Relaxed crystal structures

MgSiN2 (Pna21), relaxed in r2SCANh:
{"group": "Pna2_1", "cell": {"a": 5.261, "b": 6.441, "c": 4.973}, "sites": [["Mg", "4a", 0.0845, 0.1228, 0.989], ["Si", "4a", 0.0701, 0.6254, 0.0015], ["N", "4a", 0.0484, 0.5952, 0.3486], ["N", "4a", 0.1094, 0.1557, 0.4122]]}

LaAlN2 (P212121), relaxed in r2SCAN:
{"group": "P2_12_12_1", "cell": {"a": 5.59, "b": 5.885, "c": 7.151}, "sites": [["La", "4a", 0.0532, 0.088, 0.3975], ["Al", "4a", 0.0426, 0.6622, 0.6305], ["N", "4a", 0.064, 0.3425, 0.6628], ["N", "4a", 0.1561, 0.2134, 0.0773]]}

CaGeN2 (P41212), relaxed in r2SCAN:
{"group": "P4_12_12", "cell": {"a": 5.259, "c": 7.823}, "sites": [["Ca", "4a", 0.2216, 0.2216, 0], ["Ge", "4a", 0.8042, 0.8042, 0], ["N", "8b", 0.1554, 0.7623, 0.9612]]}

CaGeN2 (P212121), relaxed in r2SCAN+U:
{"group": "P2_12_12_1", "cell": {"a": 5.43, "b": 5.413, "c": 7.097}, "sites": [["Ca", "4a", -0.0046, 0.2802, 0.1249], ["Ge", "4a", -0.0126, 0.7524, 0.875], ["N", "4a", 0.1675, 0.4894, 0.7737], ["N", "4a", 0.2813, 0.081, 0.5217]]}

MgSiN2 (Pna21), relaxed in r2SCAN:
{"group": "Pna2_1", "cell": {"a": 10.52, "b": 5.008, "c": 6.483}, "sites": [["Mg", "4a", 0.0882, 0.7938, 0.125], ["Mg", "4a", 0.1655, 0.3048, 0.8781], ["Si", "4a", 0.0918, 0.8142, 0.6271], ["Si", "4a", 0.16, 0.3152, 0.3762], ["N", "4a", 0.105, 0.1604, 0.5965], ["N", "4a", 0.0726, 0.2323, 0.1563], ["N", "4a", 0.1499, 0.6605, 0.4077], ["N", "4a", 0.1792, 0.7231, 0.8452]]}
